Relaxed point defects in BeAl2O4 (Fd-3m)

Each is one defect in a periodic cell, named by the atoms that it adds and removes. Nearby atoms may have rearranged, and its site needn't be the most stable one. Unless it was free, the lattice is the bulk crystal's, which may come from another functional.

One interstitial F atom (Al32Be16FO64, charge +1), loosely relaxed in r2SCAN:
113
Lattice="7.6921 -7.6921 0 7.6921 0 7.6921 0 -7.6921 7.6921" pbc="T T T"
Al 5.758 -5.763 0.011
Al 1.907 -1.927 0.02
O 5.711 -5.785 1.904
O 1.862 -1.973 1.904
O 7.656 -7.718 1.972
Al 5.774 -7.617 1.97
Al 3.816 -5.759 1.953
Al 1.901 -3.851 1.956
O 3.784 -3.882 1.984
Be 6.695 -4.822 2.893
Be 2.862 -0.992 2.906
O 7.629 -9.599 3.816
O 5.786 -7.72 3.843
O 3.788 -5.735 3.833
O 1.935 -3.884 3.834
Al 5.739 -9.609 3.872
Al 7.678 -7.717 3.86
O 9.566 -7.685 3.894
O 7.715 -5.829 3.883
Al 9.595 -5.811 3.865
Al 3.812 -3.851 3.867
O 5.713 -3.825 3.865
O 3.864 -1.972 3.906
Al 5.748 -1.927 3.861
Be 8.638 -10.586 4.823
Be 4.792 -6.752 4.817
O 5.712 -9.666 5.744
O 7.72 -7.692 5.739
O 9.577 -5.829 5.744
Al 5.778 -3.905 5.671
O 7.645 -11.578 5.817
Al 5.767 -11.542 5.784
Al 3.827 -9.614 5.803
O 9.645 -9.598 5.833
Al 11.531 -9.616 5.782
O 3.79 -7.747 5.822
Al 9.599 -7.716 5.781
O 11.488 -7.718 5.805
O 1.872 -5.811 5.756
O 5.805 -5.799 5.778
Al 7.695 -5.812 5.766
O 7.664 -3.926 5.797
O 3.892 -3.821 5.766
O 5.723 -1.992 5.758
Be 6.722 -8.692 6.738
Be 6.731 -0.962 6.73
Be 2.899 -4.821 6.774
Be 10.569 -4.821 6.765
O 5.992 -4.05 7.469
O 7.642 -13.425 7.672
O 5.794 -11.578 7.668
Al 7.678 -11.541 7.695
O 7.715 -9.665 7.748
O 3.789 -9.598 7.678
Al 9.587 -9.611 7.724
O 11.451 -9.453 7.66
O 1.935 -7.743 7.676
Al 3.822 -7.733 7.708
O 5.723 -7.724 7.736
O 9.619 -7.721 7.674
Al 11.492 -7.615 7.687
Al 5.796 -5.902 7.664
O 7.682 -5.798 7.656
Al 7.791 -3.904 7.683
O 9.597 -3.824 7.747
O 7.702 -1.99 7.738
O 9.583 -11.507 7.791
O 13.403 -7.651 7.751
O 3.879 -5.87 7.75
O 11.556 -5.783 7.75
O 5.011 -3.779 8.444
Be 12.513 -10.003 8.64
Be 8.635 -14.437 8.661
Be 4.788 -10.592 8.673
Be 8.644 -6.752 8.666
O 7.663 -11.513 9.599
O 9.556 -9.679 9.616
Al 7.659 -9.613 9.634
Al 15.372 -9.615 9.623
O 3.861 -7.705 9.6
Al 5.753 -7.732 9.637
O 11.554 -7.643 9.599
Al 3.83 -5.864 9.631
O 5.711 -5.868 9.58
O 7.694 -3.821 9.569
O 9.641 -13.433 9.67
Al 9.46 -11.572 9.683
O 5.783 -9.597 9.672
O 13.494 -9.454 9.7
O 7.638 -7.745 9.67
O 9.627 -5.735 9.673
F 11.271 -11.61 9.88
Be 10.536 -8.645 10.617
Be 6.688 -4.819 10.565
O 11.482 -13.434 11.511
O 7.632 -9.593 11.524
O 5.784 -7.743 11.525
O 9.593 -11.602 11.558
O 13.361 -11.506 11.571
O 11.538 -9.681 11.598
Al 7.672 -7.698 11.554
O 9.557 -7.663 11.595
O 7.704 -5.811 11.588
Al 9.592 -5.775 11.56
Al 11.469 -11.573 11.69
Be 12.492 -14.44 12.519
Be 8.625 -10.587 12.527
O 7.711 -7.663 13.441
Al 15.372 -13.468 13.473
O 13.481 -13.425 13.51
O 11.555 -11.514 13.487
O 9.63 -9.592 13.52
Al 9.598 -7.698 13.481

One interstitial F atom (Al32Be16FO64, atomic moments summing to 1 μB), loosely relaxed in r2SCAN:
113
Lattice="7.6921 -7.6921 0 7.6921 0 7.6921 0 -7.6921 7.6921" pbc="T T T"
Al 5.775 -5.773 0.004
O 7.631 -7.747 1.933
Al 3.848 -5.768 1.944
O 5.722 -5.82 1.88
Al 1.935 -3.853 1.941
O 1.888 -1.969 1.886
Al 0.016 -1.944 1.928
O 3.813 -3.886 1.973
Be 6.718 -4.813 2.885
Be 2.87 -0.965 2.872
O 7.653 -9.583 3.807
O 5.782 -7.739 3.792
Al 7.667 -7.689 3.813
O 9.549 -7.646 3.836
O 3.809 -5.743 3.819
O 1.959 -3.891 3.815
Al 5.776 -9.619 3.879
Al 1.925 -5.778 3.852
O 7.709 -5.804 3.851
Al 3.847 -3.856 3.86
O 5.727 -3.82 3.9
O 3.864 -1.958 3.86
Al 5.764 -1.939 3.86
Be 8.631 -10.567 4.785
Be 4.803 -6.739 4.8
O 5.723 -9.664 5.737
O 9.547 -9.552 5.72
Al 11.466 -9.562 5.7
O 7.684 -7.654 5.69
Al 9.566 -7.663 5.717
O 11.456 -7.643 5.719
O 1.882 -5.812 5.739
Al 7.68 -5.772 5.737
O 9.561 -5.78 5.691
O 3.863 -3.796 5.723
O 5.701 -1.959 5.726
O 7.648 -11.585 5.81
O 3.804 -7.74 5.809
O 5.799 -5.762 5.79
Al 5.76 -3.855 5.823
O 7.668 -3.892 5.79
Be 6.698 -8.663 6.712
Be 2.892 -4.788 6.732
Be 10.569 -4.792 6.712
Be 6.693 -0.985 6.731
O 11.124 -9.217 7.45
Al 9.442 -9.556 7.635
O 9.536 -7.631 7.603
Al 11.461 -7.536 7.634
O 7.716 -5.81 7.633
O 7.653 -13.439 7.662
O 5.798 -11.583 7.663
Al 7.68 -11.56 7.696
O 9.57 -11.468 7.713
F 12.322 -10.435 7.734
O 7.652 -9.657 7.724
O 3.8 -9.586 7.655
O 1.953 -7.739 7.657
Al 3.836 -7.697 7.692
O 5.728 -7.7 7.731
O 13.373 -7.664 7.713
Al 5.824 -5.872 7.682
O 3.904 -5.813 7.734
O 11.563 -5.746 7.724
O 6.021 -4.114 7.71
Al 7.779 -3.917 7.682
O 9.606 -3.821 7.73
O 7.719 -1.997 7.732
Al 9.604 -1.929 7.693
Be 8.646 -14.433 8.648
Be 8.638 -6.732 8.648
Be 4.799 -10.586 8.659
Be 12.803 -10.901 9.022
O 9.651 -13.421 9.627
O 7.725 -11.509 9.573
Al 9.636 -11.522 9.591
Al 7.675 -9.635 9.637
O 9.556 -9.645 9.552
O 3.876 -7.676 9.577
Al 5.761 -7.725 9.634
Al 13.424 -7.732 9.59
O 11.548 -7.649 9.551
O 5.745 -5.851 9.599
Al 3.849 -5.805 9.622
O 7.754 -3.84 9.598
O 11.533 -11.636 9.725
O 5.793 -9.602 9.665
O 13.537 -9.629 9.721
O 7.646 -7.75 9.661
O 9.655 -5.738 9.66
Be 10.563 -8.658 10.551
Be 6.766 -4.861 10.607
Al 9.595 -13.457 11.507
O 11.489 -13.441 11.5
O 9.645 -11.572 11.484
O 7.651 -9.597 11.512
O 5.799 -7.744 11.508
Al 7.686 -7.711 11.544
Al 11.525 -11.563 11.573
O 13.429 -11.523 11.58
O 11.571 -9.666 11.57
O 9.573 -7.666 11.575
O 7.731 -5.825 11.586
Be 12.473 -14.419 12.478
Be 8.648 -10.59 12.493
O 11.571 -11.509 13.431
O 7.72 -7.668 13.431
O 13.491 -13.433 13.501
Al 13.461 -11.554 13.469
O 9.646 -9.588 13.501
Al 11.527 -9.62 13.457
Al 9.607 -7.699 13.46
Al 7.687 -5.78 13.467

One interstitial F atom (Al32Be16FO64, charge +2, atomic moments summing to 0.9 μB), loosely relaxed in r2SCAN:
113
Lattice="7.6921 -7.6921 0 7.6921 0 7.6921 0 -7.6921 7.6921" pbc="T T T"
Al 1.913 -1.928 0.02
Al 7.706 -9.61 1.947
O 5.709 -5.781 1.897
O 1.869 -1.976 1.902
O 7.654 -7.718 1.975
Al 5.787 -7.587 1.991
Al 1.912 -3.855 1.958
O 3.785 -3.89 1.983
Be 6.699 -4.815 2.886
Be 2.858 -0.997 2.908
O 7.632 -9.6 3.825
O 3.789 -5.744 3.832
O 1.934 -3.892 3.832
Al 5.748 -9.61 3.898
O 5.785 -7.715 3.853
Al 7.68 -7.716 3.866
O 9.559 -7.683 3.897
O 7.704 -5.823 3.891
Al 9.584 -5.806 3.868
Al 3.809 -3.856 3.859
O 5.711 -3.824 3.854
O 3.862 -1.976 3.898
Al 5.746 -1.927 3.852
Be 8.632 -10.594 4.825
Be 4.762 -6.751 4.819
Al 5.772 -3.889 5.645
O 5.711 -9.673 5.749
O 7.707 -7.686 5.745
O 9.566 -5.825 5.747
O 7.638 -11.587 5.816
Al 3.826 -9.622 5.799
O 9.629 -9.599 5.824
Al 11.507 -9.611 5.756
O 3.789 -7.74 5.826
Al 9.586 -7.716 5.778
O 11.478 -7.72 5.804
O 1.87 -5.816 5.755
O 5.8 -5.761 5.819
Al 7.689 -5.81 5.765
O 7.642 -3.918 5.819
O 3.89 -3.817 5.765
O 5.714 -2.001 5.765
Be 6.719 -8.708 6.739
Be 6.74 -0.967 6.713
Be 2.867 -4.823 6.755
Be 10.579 -4.82 6.753
O 5.912 -4.063 7.524
O 11.427 -9.473 7.632
O 7.635 -13.44 7.672
O 5.786 -11.584 7.665
Al 7.666 -11.552 7.694
O 7.705 -9.673 7.745
O 3.787 -9.596 7.673
Al 9.564 -9.617 7.709
O 1.936 -7.742 7.674
Al 3.816 -7.728 7.709
O 5.715 -7.745 7.742
O 9.609 -7.723 7.672
Al 11.468 -7.602 7.674
Al 5.805 -5.959 7.678
O 7.668 -5.783 7.663
O 11.559 -5.787 7.745
Al 13.447 -5.769 7.698
Al 7.838 -3.92 7.676
O 9.62 -3.827 7.745
O 7.687 -2.016 7.744
O 9.575 -11.515 7.778
O 13.389 -7.699 7.762
O 3.896 -5.814 7.776
Be 12.543 -9.761 8.589
O 5.295 -3.571 8.593
Be 8.632 -14.437 8.661
Be 4.787 -10.596 8.668
Be 8.647 -6.761 8.679
O 7.663 -11.518 9.593
O 9.562 -9.69 9.603
Al 7.659 -9.622 9.632
O 3.858 -7.716 9.599
Al 5.749 -7.74 9.645
O 11.562 -7.665 9.587
O 5.699 -5.851 9.574
Al 11.508 -5.765 9.639
O 7.701 -3.825 9.559
O 9.629 -13.444 9.67
Al 9.463 -11.581 9.666
O 5.782 -9.601 9.67
O 13.512 -9.442 9.731
O 7.635 -7.748 9.667
Al 3.805 -5.898 9.654
O 9.631 -5.743 9.669
F 11.303 -11.664 9.813
Be 10.533 -8.66 10.616
Be 6.701 -4.834 10.587
O 11.477 -13.44 11.514
O 9.607 -11.6 11.538
O 7.633 -9.598 11.524
O 5.78 -7.746 11.524
O 13.365 -11.511 11.563
O 11.545 -9.688 11.585
Al 7.671 -7.704 11.552
O 9.557 -7.67 11.592
O 7.702 -5.819 11.587
Al 9.59 -5.781 11.558
Al 11.477 -11.575 11.674
Be 12.485 -14.441 12.519
Be 8.636 -10.575 12.513
O 7.707 -7.672 13.44
Al 15.367 -13.474 13.473
O 13.475 -13.44 13.511
Al 13.453 -11.554 13.476
O 11.556 -11.519 13.478
O 9.628 -9.594 13.519
Al 9.594 -7.701 13.476

One interstitial F atom (Al80Be40FO160, charge -1), relaxed in r2SCAN:
281
Lattice="-11.5381 -3.846 -7.6921 -11.5381 -3.846 7.6921 -3.846 11.5381 -7.6921" pbc="T T T"
Al -15.382 5.773 -13.455
O -15.419 7.657 -13.426
Be -12.502 6.723 -12.504
O -13.433 3.804 -11.581
O -15.42 5.806 -11.572
O -17.345 3.884 -11.499
O -19.195 5.732 -11.504
Al -17.307 5.769 -11.538
Al -15.382 7.69 -11.54
O -13.492 7.721 -11.508
Be -14.421 4.802 -10.584
Be -10.579 8.65 -10.579
O -19.196 3.881 -9.65
O -11.508 3.879 -9.66
O -17.342 5.728 -9.652
O -9.66 5.732 -9.657
Al -13.452 0.003 -9.61
Al -15.38 1.931 -9.61
O -13.496 1.887 -9.649
O -17.272 1.962 -9.571
Al -17.308 3.846 -9.615
O -15.419 3.815 -9.576
Al -19.233 5.765 -9.621
O -13.422 5.801 -9.583
Al -11.539 5.765 -9.621
Al -13.457 7.687 -9.621
O -11.572 7.652 -9.582
Al -7.699 9.613 -9.615
Be -20.194 2.885 -8.654
Be -12.5 2.881 -8.661
Be -16.338 6.725 -8.647
Be -8.662 6.736 -8.645
O -15.351 -1.964 -7.657
Al -13.461 -1.925 -7.693
O -11.572 -1.891 -7.727
O -17.348 0.037 -7.657
O -13.419 -0.037 -7.726
Al -11.533 -0.004 -7.692
O -9.65 0.03 -7.659
O -19.196 1.891 -7.657
Al -17.307 1.925 -7.691
O -11.502 1.883 -7.661
Al -9.619 1.915 -7.699
O -15.417 1.965 -7.726
O -24.961 3.814 -7.727
Al -23.076 3.846 -7.692
O -17.268 3.811 -7.726
Al -15.38 3.85 -7.693
O -9.611 3.811 -7.731
O -21.191 3.878 -7.658
O -13.491 3.882 -7.66
Al -7.76 3.871 -7.67
O -15.337 5.73 -7.657
Al -21.16 5.764 -7.695
O -19.265 5.775 -7.726
Al -13.456 5.767 -7.696
O -11.573 5.805 -7.731
O -13.416 7.648 -7.732
Al -11.538 7.692 -7.692
O -9.66 7.735 -7.652
O -7.74 9.655 -7.727
O -7.703 5.772 -7.645
Be -10.574 -2.885 -6.73
Be -22.121 0.957 -6.729
Be -14.416 0.967 -6.741
Be -18.264 4.797 -6.726
Be -10.587 4.813 -6.728
Be -6.739 8.66 -6.738
O -15.349 -3.815 -5.808
Al -13.461 -3.846 -5.769
O -13.496 -1.962 -5.813
Al -15.388 -1.931 -5.774
O -19.201 0.038 -5.808
Al -17.317 -0.003 -5.774
O -15.419 -0.035 -5.765
O -11.493 0.035 -5.813
Al -9.61 0 -5.773
O -25.035 1.888 -5.806
Al -19.232 1.923 -5.769
O -17.346 1.889 -5.811
Al -11.533 1.926 -5.773
O -9.654 1.886 -5.808
Al -21.156 3.844 -5.771
Al -13.456 3.849 -5.773
O -23.042 3.879 -5.807
O -15.342 3.89 -5.812
O -7.703 3.894 -5.766
O -21.191 5.725 -5.805
O -13.49 5.736 -5.807
O -5.814 5.746 -5.792
Al -15.378 5.772 -5.77
Al -7.701 5.778 -5.76
O -11.505 7.731 -5.803
Al -9.62 7.697 -5.764
O -3.819 7.75 -5.805
O -9.654 9.583 -5.801
O -17.273 -1.887 -5.736
O -9.576 -1.89 -5.737
O -23.12 -0.042 -5.741
O -7.728 -0.042 -5.734
O -21.121 1.958 -5.735
O -13.416 1.966 -5.747
O -19.269 3.808 -5.734
O -11.571 3.816 -5.736
Al -5.793 3.846 -5.746
O -17.264 5.795 -5.729
O -9.593 5.814 -5.725
O -15.408 7.653 -5.728
O -7.737 7.666 -5.725
O -5.735 9.657 -5.732
Be -16.348 -4.802 -4.8
Be -20.193 -0.966 -4.804
Be -12.491 -0.953 -4.815
Be -16.336 2.892 -4.813
Be -8.661 2.894 -4.801
Be -12.498 6.734 -4.806
Be -4.81 6.728 -4.81
O -13.423 -3.884 -3.885
O -23.118 -1.893 -3.888
O -15.411 -1.888 -3.905
Al -9.612 -1.929 -3.852
O -7.727 -1.893 -3.885
Al -23.087 -0.008 -3.858
O -17.273 -0.027 -3.905
Al -15.36 0.024 -3.913
O -13.456 0.047 -3.856
O -9.573 -0.042 -3.891
O -15.336 1.926 -3.856
Al -13.451 1.932 -3.854
O -19.274 1.959 -3.887
O -11.564 1.968 -3.89
O -21.123 3.807 -3.885
O -13.416 3.82 -3.89
O -15.417 5.81 -3.887
O -7.736 5.814 -3.872
O -9.584 7.662 -3.876
Al -19.22 -3.839 -3.835
O -17.336 -3.805 -3.804
O -19.189 -1.954 -3.805
O -11.494 -1.968 -3.821
Al -17.293 -1.908 -3.829
O -21.198 0.033 -3.819
Al -7.694 -0.005 -3.846
O -5.814 0.026 -3.803
O -23.045 1.883 -3.816
Al -21.158 1.919 -3.85
O -7.667 1.878 -3.803
Al -5.78 1.914 -3.838
O -3.895 1.918 -3.835
Al -19.235 3.844 -3.847
O -5.774 3.799 -3.835
Al -3.871 3.821 -3.777
O -17.352 3.886 -3.818
Al -11.537 3.851 -3.846
O -9.657 3.888 -3.802
O -19.199 5.728 -3.806
O -11.503 5.739 -3.808
O -3.818 5.733 -3.787
Al -17.308 5.769 -3.846
Al -9.618 5.775 -3.84
O -13.492 7.731 -3.808
Al -7.694 7.694 -3.844
Be -22.113 -2.882 -2.888
Be -14.42 -2.882 -2.883
Be -18.268 0.962 -2.883
Be -10.57 0.952 -2.892
Be -14.431 4.815 -2.892
Be -6.739 4.799 -2.876
Be -10.574 8.66 -2.88
O -15.305 0.078 -2.139
O -21.186 -5.805 -1.957
O -19.188 -3.805 -1.952
O -11.494 -3.82 -1.967
O -17.335 -1.951 -1.951
O -9.637 -1.968 -1.967
O -7.66 0.031 -1.956
O -13.484 1.9 -1.967
O -19.207 3.885 -1.965
O -11.502 3.888 -1.958
O -17.352 5.743 -1.964
O -9.654 5.736 -1.955
O -17.271 -5.735 -1.886
O -23.106 -3.884 -1.883
O -15.411 -3.903 -1.888
Al -17.292 -3.829 -1.907
O -21.12 -1.888 -1.891
Al -19.214 -1.908 -1.91
O -13.415 -1.9 -1.9
Al -11.529 -1.932 -1.932
O -5.74 -1.889 -1.885
Al -21.162 -0.006 -1.936
O -19.29 -0.028 -1.891
Al -13.437 0 -1.945
O -11.527 -0.048 -1.927
Al -5.775 -0.003 -1.919
O -3.889 -0.043 -1.88
Al -15.384 1.945 -1.945
Al -7.697 1.921 -1.919
O -5.815 1.88 -1.945
O -17.285 1.966 -1.9
O -9.577 1.961 -1.885
O -1.884 1.957 -1.88
Al -9.62 3.846 -1.92
O -7.737 3.811 -1.879
Al -17.317 3.851 -1.931
O -15.431 3.855 -1.928
O -3.811 3.881 -1.926
O -13.423 5.813 -1.888
Al -11.54 5.772 -1.922
Al -13.459 7.694 -1.922
O -11.573 7.659 -1.885
Be -20.185 -4.803 -0.964
Be -8.643 -0.967 -0.965
Be -12.503 2.883 -0.962
Be -16.351 6.741 -0.967
Be -16.259 -0.879 -0.873
Be -4.815 2.879 -0.95
O -13.242 -0.079 -0.078
O -15.464 2.142 -0.079
O -19.197 -5.809 0.035
O -17.272 -3.904 -0.027
Al -15.36 -3.911 0.024
O -13.457 -3.853 0.046
O -7.658 -1.959 0.038
O -19.288 -1.888 -0.029
Al -13.438 -1.943 0
O -11.526 -1.927 -0.047
Al -5.775 -1.921 0.003
F -15.381 0.004 0.002
Al -11.469 -0.025 -0.023
O -9.619 0.035 0.039
O -5.739 -0.036 -0.032
Al -3.85 -0.003 0
O -1.962 0.035 0.033
Al -17.33 1.945 0
O -11.48 1.888 0.03
Al -9.611 1.931 0.007
O -7.728 1.963 -0.032
O -9.58 3.816 -0.033
O -17.313 3.855 -0.047
Al -15.41 3.914 -0.025
O -13.497 3.905 0.027
Al -7.696 3.85 0
O -15.35 5.764 0.034
Al -13.454 5.774 0.003
O -11.571 5.809 -0.036
O -15.307 -2.136 0.077
O -17.523 0.077 0.078
Be -14.502 0.88 0.883
Be -18.266 -2.883 0.962
Be -10.568 -2.89 0.953
Be -6.731 0.965 0.968
Al -19.228 -5.772 1.922
O -15.338 -3.854 1.926
Al -13.452 -3.851 1.931
O -13.484 -1.965 1.9
Al -15.385 -1.945 1.946
Al -7.692 -1.919 1.928
O -11.478 0.028 1.891
Al -9.606 0.006 1.936
O -13.436 1.947 1.949
Al -11.555 1.908 1.909
O -9.649 1.888 1.891
Al -13.478 3.829 1.906
O -17.285 -1.9 1.968
O -9.57 -1.886 1.964
O -7.722 -0.033 1.967
O -15.463 -0.079 2.142
Be -16.338 -4.815 2.892
Be -12.499 -0.962 2.883
O -13.417 -3.886 3.818
Al -11.533 -3.844 3.847
Al -9.61 -1.92 3.849
O -7.723 -1.884 3.816
O -9.571 -0.034 3.819
Al -13.476 1.907 3.83
O -11.495 -1.959 3.887
O -13.496 0.027 3.905
Be -14.433 -2.892 4.814
O -11.499 -3.808 5.733
Al -11.537 -1.923 5.769
